Relaxed point defects in LaSbO (P21/m)

Each is one defect in a periodic cell, named by the atoms that it adds and removes. Nearby atoms may have rearranged, and its site needn't be the most stable one. Unless it was free, the lattice is the bulk crystal's, which may come from another functional.

One La vacancy (La23O24Sb24), relaxed in r2SCAN:
71
Lattice="4.5945 -8.456 -7.9221 4.5945 8.456 -7.9221 21.9802 0 -15.8131" pbc="T T T"
Sb 27.989 1.057 -28.175
La 23.39 1.057 -24.848
O 23.427 -1.106 -23.779
O 23.427 3.22 -23.779
O 25.513 -3.214 -23.737
O 25.509 1.057 -23.71
O 25.513 5.328 -23.737
O 21.514 1.057 -23.594
La 21.183 -1.008 -22.715
La 21.183 3.122 -22.715
La 25.511 -5.3 -22.594
La 25.504 -1.079 -22.633
La 25.504 3.193 -22.633
La 25.511 7.414 -22.594
Sb 19.057 -3.232 -20.253
Sb 23.356 -3.2 -20.268
Sb 23.356 5.314 -20.268
Sb 19.048 1.057 -20.239
Sb 23.34 1.057 -20.23
Sb 16.679 -1.06 -19.383
Sb 20.946 -1.06 -19.365
Sb 16.679 3.174 -19.383
Sb 20.946 3.174 -19.365
Sb 20.968 -5.294 -19.335
Sb 20.968 7.408 -19.335
La 18.792 -3.153 -16.951
La 18.792 5.267 -16.951
La 14.521 -3.161 -16.949
La 14.519 1.057 -16.941
La 18.796 1.057 -16.948
O 12.346 -3.109 -15.881
O 16.687 -3.108 -15.869
O 16.687 5.222 -15.869
O 10.24 -1.031 -15.835
O 14.515 -1.03 -15.808
O 18.795 -1.029 -15.809
O 12.379 1.057 -15.849
O 16.659 1.057 -15.843
O 20.918 1.057 -15.826
O 14.515 3.144 -15.808
O 18.795 3.143 -15.809
O 14.516 -5.01 -15.668
O 14.516 7.124 -15.668
La 12.435 -5.332 -14.806
La 12.366 -1.057 -14.711
La 16.654 -1.061 -14.712
La 12.366 3.171 -14.711
La 16.654 3.175 -14.712
Sb 10.151 -7.399 -12.317
Sb 10.23 -3.123 -12.348
Sb 14.463 -3.11 -12.331
Sb 14.475 1.057 -12.327
Sb 10.23 5.237 -12.348
Sb 10.211 1.057 -12.178
Sb 7.826 -5.283 -11.427
Sb 7.847 -1.052 -11.376
Sb 12.118 -1.075 -11.379
Sb 7.847 3.166 -11.376
Sb 12.118 3.189 -11.379
La 5.659 -7.399 -9.05
La 5.659 -3.187 -9.055
La 5.659 5.301 -9.055
La 9.927 -3.181 -9.027
La 5.656 1.057 -9.034
O 7.752 -3.233 -7.959
O 5.607 -1.107 -7.958
O 5.607 3.221 -7.958
O 5.646 -5.311 -7.913
O 7.512 1.057 -7.757
La 7.841 -1.01 -6.884
Sb 3.231 -1.059 -3.505
